Relaxed point defects in Bi12SiO20 (I23)

Each is one defect in a periodic cell, named by the atoms that it adds and removes. Nearby atoms may have rearranged, and its site needn't be the most stable one. Unless it was free, the lattice is the bulk crystal's, which may come from another functional.

Sn in place of one Si atom (Bi24O40SiSn, charge +2), loosely relaxed in r2SCAN:
66
Lattice="0 0 -10.1467 0 10.1467 0 10.1467 0 0" pbc="T T T"
O 6.289 2.642 -10.045
Bi 1.711 3.262 -10.05
Bi 8.443 6.886 -10.036
O 3.863 7.514 -10.033
Sn 0.001 10.143 -9.475
O 8.762 1.352 -9.068
O 1.382 8.791 -9.042
O 2.54 4.66 -8.688
O 7.596 5.48 -8.688
O 1.42 1.36 -8.605
O 8.728 8.792 -8.574
Bi 6.858 0.011 -8.364
Bi 3.298 10.125 -8.369
Bi 5.104 3.361 -8.259
Bi 5.039 6.788 -8.241
O 9.99 3.769 -7.561
O 0.146 6.379 -7.552
O 4.838 1.431 -7.495
O 5.293 8.73 -7.495
O 7.01 3.203 -7.1
O 3.134 6.942 -7.092
Bi 9.98 1.842 -6.774
Bi 8.299 5.012 -6.762
Bi 1.84 5.134 -6.762
Bi 0.161 8.302 -6.758
O 7.564 0.267 -6.416
O 2.592 9.882 -6.42
O 4.15 4.081 -6.017
O 5.982 6.08 -6.018
Bi 6.681 2.029 -5.256
O 1.317 2.507 -5.3
O 8.83 7.638 -5.273
Bi 3.464 8.124 -5.25
Si 5.072 5.074 -5.065
O 8.689 2.71 -5
O 1.46 7.436 -4.987
Bi 3.214 1.686 -4.933
Bi 6.937 8.474 -4.913
O 6.074 4.153 -4.131
O 4.086 5.983 -4.104
O 2.532 10.09 -3.758
O 7.632 0.065 -3.749
Bi 9.784 1.825 -3.294
Bi 1.842 4.809 -3.264
Bi 8.326 5.367 -3.261
Bi 0.37 8.348 -3.276
O 2.968 2.913 -3.06
O 7.187 7.253 -3.044
O 5.123 1.318 -2.509
O 0.076 3.721 -2.483
O 10.081 6.448 -2.473
O 5.03 8.832 -2.504
O 8.031 2.145 -2.005
O 2.133 8.008 -2.007
Bi 6.861 0.241 -1.807
Bi 4.777 3.282 -1.786
Bi 5.384 6.872 -1.768
Bi 3.304 9.916 -1.819
O 0.544 0.453 -1.301
O 2.608 4.98 -1.301
O 7.549 5.188 -1.301
O 9.528 9.584 -1.269
O 3.616 2.429 -0.1
Bi 8.254 3.306 -0.139
Bi 1.901 6.85 -0.144
O 6.547 7.74 -0.091

Mg in place of one Bi atom (Bi23MgO40Si2, charge -1), loosely relaxed in r2SCAN:
66
Lattice="0 0 -10.1467 0 10.1467 0 10.1467 0 0" pbc="T T T"
O 6.374 2.594 -10.121
Bi 8.449 7.084 -9.979
O 3.79 7.555 -10.014
Bi 1.692 3.066 -9.909
Si 0.043 10.111 -9.805
O 1.01 8.951 -9.121
O 7.673 5.235 -8.896
O 2.604 4.88 -8.827
O 9.509 0.772 -8.53
Bi 3.268 0.119 -8.366
Bi 5.161 3.283 -8.367
Bi 7.032 10.014 -8.312
Bi 5.014 6.829 -8.236
O 2.078 1.957 -8.095
O 8.185 8.128 -8.05
O 10.103 3.766 -7.756
O 4.976 1.324 -7.64
O 0.186 6.443 -7.573
O 5.279 8.809 -7.606
O 7.037 3.094 -7.177
Mg 0.278 1.959 -7.124
O 3.121 7.003 -7.065
Bi 8.444 4.847 -6.974
Bi 1.837 5.12 -6.904
Bi 10.096 8.418 -6.898
O 2.592 9.886 -6.423
O 7.573 0.142 -6.321
O 4.172 4.095 -6.129
O 5.945 6.139 -6.046
Bi 6.742 1.972 -5.308
O 1.118 2.213 -5.317
Bi 3.385 8.158 -5.229
O 8.709 2.639 -5.067
Si 5.051 5.087 -5.146
O 8.866 7.685 -5.12
Bi 3.093 1.684 -5.001
O 1.389 7.565 -4.903
Bi 6.917 8.437 -4.892
O 6.046 4.177 -4.196
O 4.029 5.962 -4.181
O 2.445 0.041 -3.702
O 7.639 10.115 -3.677
Bi 9.847 1.832 -3.445
Bi 8.296 5.353 -3.384
Bi 1.792 4.926 -3.329
Bi 0.251 8.388 -3.258
O 2.928 3.025 -3.177
O 7.111 7.178 -3.032
O 5.081 1.355 -2.616
O 0.024 3.76 -2.642
O 10.02 6.458 -2.51
O 4.941 8.81 -2.526
O 8.005 2.144 -2.12
O 2.028 8.103 -1.963
Bi 4.723 3.315 -1.918
Bi 6.841 0.32 -1.766
Bi 5.307 6.886 -1.767
Bi 3.232 9.963 -1.767
O 7.557 5.052 -1.426
O 2.61 5.152 -1.422
O 0.95 0.93 -0.621
O 9.009 9.378 -0.542
Bi 8.283 3.4 -0.293
O 3.671 2.451 -0.203
Bi 1.855 6.808 -0.139
O 6.463 7.695 -0.095

Mg in place of one Bi atom (Bi23MgO40Si2, charge +1), loosely relaxed in r2SCAN:
66
Lattice="0 0 -10.1467 0 10.1467 0 10.1467 0 0" pbc="T T T"
Bi 8.399 7.087 -10.061
O 3.735 7.633 -9.963
Si 10.114 0.039 -9.89
Bi 1.687 3.343 -9.875
O 1.028 9.071 -9.277
O 7.615 5.263 -8.928
O 2.659 4.912 -8.703
O 9.446 0.809 -8.585
Bi 7.064 9.995 -8.372
Bi 3.443 0.023 -8.272
Bi 5.251 3.284 -8.205
Bi 4.939 6.806 -8.223
O 8.18 8.112 -8.094
O 2.165 1.99 -7.837
O 10.093 3.846 -7.763
O 5.274 8.808 -7.652
O 0.204 6.486 -7.609
O 5.061 1.307 -7.539
O 7.229 3.051 -7.177
Mg 9.998 2.026 -7.067
Bi 8.445 4.987 -7.027
O 3.12 7.015 -7.005
Bi 10.044 8.441 -6.891
Bi 1.794 5.154 -6.816
O 7.655 0.077 -6.374
O 1.793 2.336 -6.442
O 2.78 9.876 -6.334
O 4.274 3.972 -6.032
O 5.916 6.113 -6.015
Bi 7.1 1.871 -5.262
O 9.17 2.281 -5.157
O 8.821 7.654 -5.184
Si 5.081 5.044 -5.065
Bi 3.339 8.111 -5.117
Bi 3.435 1.672 -4.971
Bi 6.852 8.369 -4.96
O 1.313 7.552 -4.929
O 6.121 4.216 -4.092
O 3.999 5.873 -4.123
O 2.412 0.111 -3.739
O 7.587 10.037 -3.696
Bi 8.186 5.297 -3.394
O 2.794 2.983 -3.281
Bi 0.15 8.338 -3.289
Bi 1.718 4.925 -3.227
O 7.014 7.126 -3.103
Bi 9.959 1.719 -3.023
O 4.995 1.354 -2.611
O 0.003 3.733 -2.485
O 9.92 6.454 -2.479
O 4.879 8.824 -2.521
O 8.023 2.063 -2.124
O 1.986 8.079 -2.007
Bi 6.761 0.228 -1.797
Bi 4.669 3.282 -1.808
Bi 5.243 6.882 -1.776
Bi 3.16 9.979 -1.788
O 7.463 5.04 -1.433
O 2.458 5.028 -1.263
O 0.715 1.08 -0.771
O 8.922 9.401 -0.574
Bi 8.203 3.418 -0.274
O 6.432 7.739 -0.167
O 3.559 2.442 -0.112
Bi 1.771 6.984 -0.092
O 6.266 2.64 -0.035

Ga in place of one Si atom (Bi24GaO40Si, charge +1), loosely relaxed in r2SCAN:
66
Lattice="0 0 -10.1467 0 10.1467 0 10.1467 0 0" pbc="T T T"
Bi 1.761 3.347 -10.091
O 6.339 2.557 -10.044
O 3.787 7.61 -9.997
Bi 8.38 6.851 -9.889
Ga 0.267 0.247 -9.612
O 8.894 1.048 -8.963
O 1.127 8.885 -9.019
O 7.601 5.227 -8.754
O 2.562 4.71 -8.684
O 1.495 1.496 -8.645
Bi 3.292 10.142 -8.376
Bi 5.124 3.338 -8.297
Bi 6.944 9.991 -8.337
Bi 4.957 6.817 -8.243
O 8.196 8.208 -8.11
O 9.967 3.709 -7.602
O 0.089 6.354 -7.599
O 4.728 1.448 -7.507
O 5.148 8.767 -7.481
O 6.992 3.111 -7.094
O 3.071 6.978 -7.1
Bi 10.082 1.76 -6.865
Bi 10.091 8.314 -6.881
Bi 8.274 4.905 -6.773
Bi 1.799 5.173 -6.779
O 7.573 0.19 -6.375
O 2.54 9.957 -6.434
O 4.119 4.115 -6.033
O 5.99 6.06 -6.032
O 1.359 2.562 -5.327
Bi 3.382 8.222 -5.283
Bi 6.737 1.944 -5.236
Si 5.072 5.069 -5.074
O 8.848 7.59 -5.14
Bi 3.263 1.771 -4.988
O 8.716 2.685 -5.03
O 1.423 7.48 -4.997
Bi 6.928 8.389 -4.876
O 6.06 4.116 -4.157
O 4.117 5.988 -4.089
O 2.575 0.023 -3.787
O 7.659 10.137 -3.734
Bi 9.861 1.852 -3.32
Bi 1.918 4.886 -3.286
Bi 0.309 8.388 -3.321
Bi 8.379 5.352 -3.218
O 3.057 2.998 -3.086
O 7.146 7.186 -2.991
O 5.207 1.332 -2.516
O 0.134 3.758 -2.538
O 10.085 6.499 -2.451
O 5.033 8.849 -2.495
O 8.076 2.144 -2.043
O 2.124 8.094 -2.028
Bi 6.942 0.255 -1.79
Bi 4.877 3.302 -1.835
Bi 5.32 6.893 -1.764
Bi 3.313 9.986 -1.838
O 0.669 0.619 -1.308
O 2.623 5.111 -1.309
O 7.635 5.067 -1.261
O 9.682 9.742 -1.258
O 3.665 2.512 -0.152
Bi 1.816 6.981 -0.176
Bi 8.297 3.252 -0.103
O 6.479 7.672 -0.062

Ga in place of one Si atom (Bi48GaO80Si3, charge -1), relaxed in r2SCAN:
132
Lattice="-10.1467 -10.1467 0 -10.1467 0 -10.1467 0 -10.1467 -10.1467" pbc="T T T"
O -18.347 -18.348 -18.347
O -12.098 -12.098 -18.341
Bi -10.263 -11.923 -17.087
Bi -10.033 -8.374 -17.092
O -7.619 -10.28 -16.553
O -12.676 -10.014 -16.553
O -16.175 -16.174 -16.174
O -14.265 -14.264 -16.173
O -11.485 -12.704 -15.347
O -8.809 -7.589 -15.349
Si -15.22 -15.22 -15.219
O -8.792 -12.709 -15.088
Bi -13.431 -11.994 -15.066
Bi -6.865 -8.298 -15.068
O -11.504 -7.582 -15.087
O -14.264 -16.174 -14.265
O -16.174 -14.266 -14.264
O -12.66 -10.27 -13.879
O -7.631 -10.024 -13.879
Bi -11.994 -15.066 -13.43
Bi -9.99 -11.932 -13.38
Bi -10.304 -8.359 -13.382
Bi -8.3 -5.226 -13.429
O -13.212 -13.211 -13.21
O -7.083 -7.082 -13.212
O -10.015 -16.552 -12.674
O -10.268 -13.878 -12.66
O -15.348 -11.487 -12.705
O -5.207 -11.502 -12.712
O -15.086 -8.791 -12.713
O -4.945 -8.808 -12.704
O -10.026 -6.413 -12.66
O -10.279 -3.739 -12.673
O -8.142 -12.153 -12.152
O -12.151 -8.141 -12.152
O -12.098 -18.34 -12.099
O -18.341 -12.098 -12.097
Bi -15.068 -13.43 -11.993
Bi -5.226 -6.863 -11.994
Bi -17.09 -10.264 -11.92
Bi -6.911 -10.305 -11.933
Bi -13.381 -9.988 -11.933
Bi -3.202 -10.027 -11.921
O -12.705 -15.348 -11.487
O -7.58 -15.086 -11.504
O -12.714 -5.206 -11.503
O -7.589 -4.944 -11.487
O -11.101 -11.101 -11.101
O -9.191 -9.191 -11.101
Bi -11.92 -17.089 -10.264
Bi -8.36 -13.383 -10.304
O -13.881 -12.662 -10.267
O -3.741 -12.675 -10.278
O -16.552 -7.617 -10.279
O -6.412 -7.631 -10.267
Bi -11.933 -6.909 -10.304
Bi -8.374 -3.201 -10.262
Si -10.146 -10.146 -10.146
Bi -8.373 -17.092 -10.032
Bi -11.933 -13.382 -9.988
O -16.553 -12.678 -10.013
O -6.414 -12.662 -10.024
O -13.88 -7.63 -10.026
O -3.74 -7.615 -10.015
Bi -8.359 -6.911 -9.989
Bi -11.921 -3.203 -10.029
O -9.19 -11.101 -9.192
O -11.101 -9.192 -9.191
O -1.081 -9.069 -9.067
O -9.06 -1.078 -9.068
O -7.586 -15.35 -8.806
O -12.712 -15.087 -8.79
O -7.579 -5.208 -8.79
O -12.706 -4.946 -8.806
Bi -13.384 -10.305 -8.358
Bi -3.202 -10.264 -8.372
Bi -17.093 -10.033 -8.374
Bi -6.911 -9.989 -8.359
Bi -5.226 -13.43 -8.297
Bi -15.068 -6.864 -8.298
Bi -4.921 -6.843 -8.3
Bi -5.225 -3.303 -8.299
O -12.152 -12.152 -8.141
O -8.141 -8.141 -8.141
O -10.281 -16.554 -7.619
O -10.024 -13.882 -7.632
O -15.087 -11.505 -7.577
O -4.945 -11.487 -7.586
O -15.348 -8.806 -7.586
O -5.207 -8.789 -7.579
O -10.269 -6.413 -7.633
O -10.013 -3.741 -7.617
O -7.083 -13.211 -7.082
O -13.211 -7.084 -7.084
O -3.078 -7.07 -7.07
O -7.068 -3.078 -7.069
Bi -8.297 -15.067 -6.864
Bi -10.303 -11.936 -6.908
Bi -9.99 -8.36 -6.911
Bi -11.995 -5.229 -6.862
Bi -1.846 -5.228 -6.843
Bi -8.299 -4.921 -6.844
O -7.633 -10.268 -6.413
O -12.661 -10.024 -6.413
O -6.027 -6.027 -6.027
O -4.119 -4.119 -6.027
O -11.502 -12.714 -5.205
Bi -6.863 -11.994 -5.226
Bi -13.432 -8.299 -5.227
Bi -3.304 -8.301 -5.227
O -8.792 -7.581 -5.206
Bi -6.843 -1.845 -5.226
Si -5.073 -5.073 -5.074
O -8.807 -12.703 -4.947
Bi -6.845 -8.3 -4.921
O -11.488 -7.589 -4.947
Bi -3.303 -1.846 -4.92
O -4.118 -6.027 -4.12
O -6.026 -4.12 -4.119
O -12.674 -10.281 -3.739
O -7.617 -10.013 -3.739
Bi -8.301 -5.225 -3.302
Bi -1.846 -4.919 -3.302
Bi -10.031 -11.919 -3.198
Bi -10.263 -8.371 -3.202
O -7.069 -7.068 -3.078
O -3.078 -3.078 -3.077
Bi -5.225 -6.844 -1.846
Bi -4.921 -3.302 -1.845
O -9.066 -9.062 -1.083
O -1.078 -1.084 -1.083
Ga -10.145 -10.146 -0.001

Cu in place of one Bi atom (Bi23CuO40Si2, charge -2), loosely relaxed in r2SCAN:
66
Lattice="0 0 -10.1467 0 10.1467 0 10.1467 0 0" pbc="T T T"
O 3.775 7.575 -10.058
O 6.385 2.499 -9.954
Bi 8.379 6.834 -9.978
Bi 1.706 3.157 -9.845
O 8.95 0.861 -9.498
O 0.849 9.215 -9.154
O 2.53 4.975 -8.794
O 7.457 5.29 -8.754
Bi 6.91 10.054 -8.367
Bi 3.132 0.229 -8.316
Bi 5.155 3.293 -8.272
Bi 5.014 6.855 -8.311
O 8.183 8.225 -8.212
O 9.817 3.675 -8.093
O 2.062 2.055 -8.04
O 0.168 6.519 -7.659
O 5.293 8.771 -7.556
O 4.906 1.339 -7.548
O 6.996 3.081 -7.052
O 3.145 7.15 -7.109
Bi 9.986 8.504 -6.986
Bi 8.408 4.79 -6.931
Bi 1.877 5.392 -6.825
Cu 0.556 2.882 -6.677
O 7.654 0.15 -6.42
O 2.557 10.009 -6.344
O 4.099 4.156 -6.025
O 6.009 6.062 -6.002
O 8.833 7.602 -5.257
Bi 6.822 1.832 -5.235
Bi 3.354 8.29 -5.2
Si 5.064 5.091 -5.062
O 1.28 2.54 -5.002
O 1.422 7.522 -4.98
Bi 6.885 8.272 -4.956
Bi 3.221 1.784 -4.921
O 8.67 2.676 -4.815
O 5.999 4.136 -4.099
O 4.1 6.041 -4.113
O 2.555 0.076 -3.7
O 7.632 10.009 -3.746
Bi 9.921 1.751 -3.33
Bi 1.814 4.804 -3.297
Bi 8.286 5.163 -3.294
Bi 0.195 8.312 -3.265
O 7.095 7.064 -3.1
O 3.088 2.999 -3.022
O 10.052 6.359 -2.568
O 5.194 1.276 -2.475
O 0.094 3.668 -2.498
O 4.956 8.759 -2.549
O 8.077 1.981 -2.021
O 2.036 8.102 -2.023
Bi 5.269 6.804 -1.859
Bi 6.954 0.103 -1.783
Bi 4.887 3.231 -1.769
Bi 3.255 9.941 -1.743
O 2.577 5.167 -1.368
O 7.597 4.956 -1.33
O 9.31 9.08 -1.113
O 0.99 0.929 -0.918
Bi 1.831 6.829 -0.18
O 6.456 7.62 -0.159
O 3.702 2.481 -0.08
Bi 8.382 3.096 -0.125
Si 10.108 10.099 -0.081

Cu in place of one Bi atom (Bi23CuO40Si2), loosely relaxed in r2SCAN:
66
Lattice="0 0 -10.1467 0 10.1467 0 10.1467 0 0" pbc="T T T"
Bi 8.329 6.868 -10.087
O 3.676 7.637 -10.075
O 3.603 2.477 -10.007
O 6.338 2.505 -9.975
Bi 1.644 3.287 -9.668
O 8.915 0.852 -9.541
O 0.802 9.197 -9.274
O 7.572 5.239 -8.827
O 2.522 5.041 -8.722
Bi 6.927 10.098 -8.49
Bi 4.92 6.971 -8.413
O 8.12 8.22 -8.274
Bi 3.223 0.328 -8.175
Bi 5.179 3.414 -8.177
O 9.882 3.565 -7.847
O 1.912 2.213 -7.735
O 0.164 6.519 -7.68
O 5.114 8.937 -7.744
O 4.916 1.463 -7.433
O 7.063 3.137 -7.106
O 3.136 7.183 -7.065
Bi 9.932 8.528 -7.069
Bi 8.379 4.919 -6.931
Bi 1.885 5.496 -6.747
O 7.709 0.141 -6.546
Cu 0.497 2.567 -6.523
O 2.654 10.083 -6.224
O 4.17 4.168 -6.03
O 6.121 6.025 -6.015
Bi 7.155 1.843 -5.345
O 9.161 2.62 -5.262
O 8.821 7.592 -5.331
Si 5.142 5.086 -5.063
Bi 3.339 8.309 -5.104
O 1.47 2.423 -4.986
O 1.413 7.49 -5.001
Bi 6.861 8.217 -5.016
Bi 3.436 1.729 -4.751
O 6.062 4.141 -4.078
O 4.184 6.06 -4.129
O 7.615 9.969 -3.83
O 2.558 0.06 -3.625
Bi 8.228 5.109 -3.324
Bi 0.145 8.26 -3.322
Bi 10.13 1.669 -3.159
Bi 1.798 4.796 -3.209
O 7.072 7.016 -3.163
O 3.006 2.956 -2.923
O 9.999 6.321 -2.592
O 4.916 8.732 -2.583
O 0.116 3.636 -2.462
O 5.1 1.269 -2.41
O 8.109 1.988 -2.128
O 1.991 8.046 -2.052
Bi 6.94 0.103 -1.872
Bi 5.231 6.756 -1.947
Bi 3.243 9.847 -1.671
Bi 4.788 3.187 -1.604
O 7.543 4.928 -1.36
O 2.499 5.126 -1.262
O 9.208 9.073 -1.186
O 0.865 0.923 -1.068
Bi 8.315 3.113 -0.187
Bi 1.729 6.878 -0.174
O 6.39 7.611 -0.213
Si 10.036 10.08 -0.168

Cu in place of one Bi atom (Bi23CuO40Si2, charge -4), loosely relaxed in r2SCAN:
66
Lattice="0 0 -10.1467 0 10.1467 0 10.1467 0 0" pbc="T T T"
O 6.416 2.428 -9.961
Bi 1.695 3.149 -9.99
O 3.763 7.537 -10.024
Bi 8.391 6.757 -9.85
O 8.98 0.835 -9.471
O 0.879 9.197 -9.143
O 2.519 4.893 -8.804
O 7.525 5.171 -8.67
Bi 3.078 0.098 -8.481
Bi 5.203 3.241 -8.297
Bi 4.944 6.767 -8.257
Bi 6.866 9.978 -8.333
O 1.891 1.863 -8.235
O 8.155 8.198 -8.164
O 10.077 3.786 -7.75
O 0.128 6.577 -7.704
O 4.781 1.311 -7.609
O 5.242 8.709 -7.56
O 3.119 7.04 -7.112
O 6.978 2.952 -7.038
Bi 1.689 5.29 -6.896
Bi 9.979 8.5 -6.899
Bi 8.397 4.622 -6.769
Cu 1.181 2.502 -6.593
O 2.474 9.821 -6.533
O 7.55 0.071 -6.362
O 4.171 4.049 -6.024
O 5.978 6.032 -6.012
Bi 3.312 8.264 -5.276
O 8.812 7.594 -5.2
Bi 3.343 1.757 -5.134
Bi 6.698 1.756 -5.113
Si 5.056 5.052 -5.061
O 1.34 7.564 -5.014
O 0.83 3.484 -4.932
Bi 6.849 8.277 -4.916
O 8.48 2.892 -4.703
O 6.001 4.153 -4.057
O 4.078 6.002 -4.135
O 2.515 0.039 -3.796
O 7.624 9.977 -3.708
Bi 10.021 2.038 -3.546
Bi 1.833 4.871 -3.364
O 3.117 3.038 -3.178
Bi 8.33 5.2 -3.246
Bi 0.197 8.389 -3.218
O 7.067 7.046 -3.066
O 5.27 1.294 -2.474
O 10.021 6.456 -2.474
O 4.997 8.766 -2.519
O 0.154 3.747 -2.31
O 8.187 1.964 -1.992
O 2.074 8.091 -2.034
Bi 4.842 3.263 -1.864
Bi 3.272 9.988 -1.856
Bi 5.272 6.82 -1.815
Bi 7.028 0.142 -1.717
O 7.607 4.898 -1.289
O 2.66 5.099 -1.322
O 9.331 9.06 -1.08
O 1.027 0.887 -0.927
O 3.663 2.448 -0.188
Bi 1.841 6.769 -0.237
Bi 8.404 3.068 -0.132
O 6.472 7.543 -0.111
Si 10.138 10.089 -0.069

Cu in place of one Bi atom (Bi23CuO40Si2, charge -3, atomic moments summing to 0.7 μB), loosely relaxed in r2SCAN:
66
Lattice="0 0 -10.1467 0 10.1467 0 10.1467 0 0" pbc="T T T"
Bi 1.726 3.187 -9.998
O 3.747 7.575 -10.032
O 6.4 2.455 -9.933
Bi 8.383 6.806 -9.931
O 8.971 0.835 -9.451
O 0.896 9.207 -9.188
O 2.525 4.935 -8.815
O 7.556 5.197 -8.713
Bi 3.156 0.106 -8.408
Bi 6.892 10.021 -8.372
O 1.964 1.896 -8.279
Bi 5.18 3.254 -8.271
Bi 4.941 6.806 -8.278
O 8.168 8.215 -8.205
O 10.094 3.792 -7.72
O 0.13 6.566 -7.697
O 4.844 1.318 -7.551
O 5.249 8.74 -7.562
O 7.017 3.009 -7.056
O 3.097 7.068 -7.11
Bi 1.712 5.299 -6.898
Bi 9.966 8.517 -6.943
Bi 8.413 4.714 -6.823
Cu 1.168 2.461 -6.697
O 2.489 9.889 -6.467
O 7.6 0.109 -6.393
O 4.132 4.076 -5.984
O 5.937 6.074 -6.006
Bi 3.3 8.263 -5.254
Bi 6.777 1.788 -5.193
O 8.801 7.587 -5.25
Bi 3.22 1.842 -5.007
Si 5.041 5.081 -5.043
O 1.347 7.537 -4.99
Bi 6.847 8.282 -4.952
O 1.222 2.822 -4.857
O 8.591 2.766 -4.742
O 6.025 4.189 -4.067
O 4.052 6.011 -4.103
O 2.509 0.11 -3.763
O 7.607 10.018 -3.737
Bi 9.923 1.803 -3.35
Bi 1.817 4.811 -3.329
Bi 8.288 5.171 -3.273
Bi 0.163 8.335 -3.246
O 3.161 3.061 -3.066
O 7.062 7.053 -3.089
O 5.226 1.286 -2.484
O 10.028 6.394 -2.503
O 4.96 8.776 -2.531
O 0.123 3.667 -2.399
O 8.099 1.969 -1.962
O 2.031 8.117 -2.037
Bi 6.938 0.089 -1.751
Bi 4.934 3.255 -1.814
Bi 5.245 6.819 -1.835
Bi 3.234 9.99 -1.811
O 2.575 5.164 -1.357
O 7.602 4.891 -1.301
O 9.298 9.061 -1.083
O 0.955 0.923 -0.971
O 3.706 2.497 -0.152
Bi 1.802 6.845 -0.212
Bi 8.385 3.083 -0.106
O 6.45 7.577 -0.136
Si 10.115 10.094 -0.079

Cu in place of one Bi atom (Bi23CuO40Si2, charge -1, atomic moments summing to 1 μB), loosely relaxed in r2SCAN:
66
Lattice="0 0 -10.1467 0 10.1467 0 10.1467 0 0" pbc="T T T"
O 3.644 2.494 -10.052
Bi 8.336 6.866 -10.075
O 3.691 7.635 -10.057
O 6.372 2.499 -9.957
Bi 1.656 3.247 -9.686
O 8.936 0.86 -9.533
O 0.802 9.181 -9.245
O 7.529 5.265 -8.815
O 2.534 5.014 -8.733
Bi 6.903 10.073 -8.462
Bi 4.937 6.932 -8.388
O 8.143 8.221 -8.266
Bi 3.185 0.335 -8.217
Bi 5.202 3.381 -8.205
O 9.916 3.663 -7.894
O 1.952 2.134 -7.837
O 0.176 6.541 -7.678
O 5.187 8.865 -7.663
O 4.928 1.427 -7.474
O 7.075 3.12 -7.091
O 3.135 7.154 -7.068
Bi 9.944 8.54 -7.058
Bi 8.409 4.896 -6.959
Bi 1.869 5.457 -6.772
O 7.675 0.129 -6.519
Cu 0.47 2.55 -6.546
O 2.624 10.073 -6.258
O 4.155 4.164 -6.017
O 6.085 6.043 -6.016
Bi 7.045 1.826 -5.312
O 8.823 7.603 -5.319
O 9.037 2.528 -5.142
Si 5.126 5.094 -5.06
Bi 3.339 8.314 -5.139
O 1.415 7.505 -4.992
Bi 6.863 8.231 -5.02
O 1.437 2.49 -4.937
Bi 3.383 1.762 -4.762
O 6.056 4.151 -4.079
O 4.172 6.064 -4.118
O 7.609 9.98 -3.813
O 2.553 0.066 -3.638
Bi 10.074 1.694 -3.268
Bi 8.237 5.131 -3.323
Bi 0.151 8.279 -3.311
Bi 1.804 4.786 -3.232
O 7.068 7.03 -3.155
O 3.058 2.987 -2.915
O 10.001 6.338 -2.592
O 4.91 8.747 -2.577
O 0.1 3.641 -2.489
O 5.123 1.28 -2.42
O 8.085 1.994 -2.119
O 1.985 8.072 -2.031
Bi 6.936 0.106 -1.853
Bi 5.228 6.779 -1.938
Bi 3.219 9.883 -1.672
Bi 4.833 3.204 -1.627
O 7.561 4.936 -1.359
O 2.52 5.153 -1.292
O 9.221 9.071 -1.166
O 0.916 0.896 -1.032
Bi 8.351 3.096 -0.193
Bi 1.749 6.872 -0.171
O 6.402 7.617 -0.204
Si 10.058 10.079 -0.151

Pd in place of one Si atom (Bi24O40PdSi, charge -2), loosely relaxed in r2SCAN:
66
Lattice="0 0 -10.1467 0 10.1467 0 10.1467 0 0" pbc="T T T"
Bi 8.501 3.052 -10.115
Bi 1.879 3.31 -10.098
O 3.724 7.636 -10.097
O 6.48 2.46 -9.973
O 1.454 9.261 -9.981
Bi 8.339 6.912 -9.936
O 2.613 5.028 -8.768
O 7.475 5.034 -8.763
O 8.848 1.305 -8.668
Bi 3.286 0.214 -8.403
Bi 5.289 3.35 -8.311
Bi 4.821 6.903 -8.32
Bi 6.958 10.101 -8.288
O 1.917 1.99 -8.241
O 8.082 8.125 -8.147
O 0.088 6.492 -7.675
O 4.953 1.405 -7.565
O 10.004 3.787 -7.551
O 5.108 8.846 -7.587
O 2.984 7.154 -7.074
Bi 0.119 1.775 -7.021
O 7.015 3.07 -6.903
Bi 1.771 5.286 -6.884
Bi 8.194 4.9 -6.808
Bi 9.872 8.363 -6.807
O 2.424 10.059 -6.502
O 7.575 0.034 -6.284
O 6.011 5.978 -6.069
O 4.064 4.117 -6.004
O 8.713 7.569 -5.194
Bi 3.149 8.428 -5.243
Bi 6.803 1.804 -5.067
O 1.397 2.702 -5.122
Si 5.055 5.064 -5.087
O 1.186 7.704 -5.017
Bi 3.337 1.959 -4.903
Bi 6.731 8.255 -4.8
O 8.681 2.611 -4.684
O 6.006 4.102 -4.145
O 4.14 6.06 -4.147
O 2.51 0.197 -3.739
O 7.648 9.854 -3.612
Bi 0.106 1.766 -3.322
Bi 1.93 4.926 -3.324
Bi 8.358 5.051 -3.33
Bi 10.107 8.297 -3.161
O 3.247 3.161 -3.095
O 7.07 6.91 -3.07
O 5.646 1.544 -2.657
O 0.198 3.722 -2.573
O 5.058 8.778 -2.639
O 9.992 6.331 -2.458
O 2.043 8.026 -2.222
Bi 5.17 6.82 -1.897
Bi 5.161 3.373 -1.792
Bi 3.042 9.939 -1.693
Bi 6.872 10.111 -1.672
O 8.692 1.408 -1.557
O 7.502 4.433 -1.55
O 2.613 5.222 -1.368
O 1.449 1.436 -1.279
O 8.79 8.775 -0.966
Pd 10.143 0.13 -0.742
Bi 1.738 7.012 -0.242
O 3.85 2.598 -0.055
O 6.351 7.456 -0.128

Pd in place of one Si atom (Bi24O40PdSi, atomic moments summing to 1.8 μB), loosely relaxed in r2SCAN:
66
Lattice="0 0 -10.1467 0 10.1467 0 10.1467 0 0" pbc="T T T"
O 6.391 2.542 -10.046
Bi 1.801 3.223 -9.97
Bi 8.329 6.859 -10.024
O 3.752 7.601 -10.022
O 8.963 0.943 -8.969
O 2.544 4.955 -8.81
O 7.638 5.196 -8.817
O 1.197 9.311 -8.835
Bi 6.918 9.981 -8.377
Bi 3.307 0.182 -8.328
Bi 5.244 3.315 -8.292
Bi 4.929 6.845 -8.278
O 8.198 8.162 -8.203
O 2.04 2.022 -8.127
O 10.054 3.713 -7.62
O 0.14 6.416 -7.613
O 5.008 1.391 -7.507
O 5.198 8.772 -7.518
O 7.112 3.086 -7.117
O 3.073 7.065 -7.086
Bi 0.194 1.764 -6.885
Bi 8.354 4.896 -6.856
Bi 9.982 8.353 -6.861
Bi 1.864 5.23 -6.836
O 7.61 0.085 -6.413
O 2.597 10.066 -6.374
O 4.13 4.135 -6.04
O 6.035 6.036 -6.024
Bi 6.843 1.824 -5.278
O 1.347 2.542 -5.15
O 8.775 7.552 -5.173
Bi 3.318 8.3 -5.227
Si 5.076 5.083 -5.073
O 8.803 2.547 -4.999
O 1.365 7.556 -4.973
Bi 3.307 1.823 -4.868
Bi 6.823 8.297 -4.916
O 6.026 4.138 -4.107
O 4.112 6.03 -4.12
O 7.55 10.064 -3.774
O 2.539 0.082 -3.734
Bi 9.956 1.77 -3.262
Bi 1.798 4.901 -3.288
Bi 8.284 5.236 -3.312
Bi 0.16 8.358 -3.284
O 7.075 7.068 -3.058
O 3.033 3.088 -3.032
O 5.134 1.389 -2.645
O 4.947 8.765 -2.632
O 0.096 3.719 -2.524
O 10.002 6.423 -2.528
O 8.101 2.029 -2.027
Bi 4.902 3.314 -1.855
Bi 5.219 6.841 -1.866
O 1.942 8.169 -1.938
Bi 6.843 0.184 -1.82
Bi 3.234 9.981 -1.771
O 7.6 4.959 -1.337
O 2.514 5.201 -1.33
O 8.957 9.344 -1.324
O 1.187 0.952 -1.185
Bi 8.343 3.224 -0.179
O 3.753 2.543 -0.104
Bi 1.817 6.864 -0.119
O 6.4 7.603 -0.125
Pd 0.009 10.042 -0.002
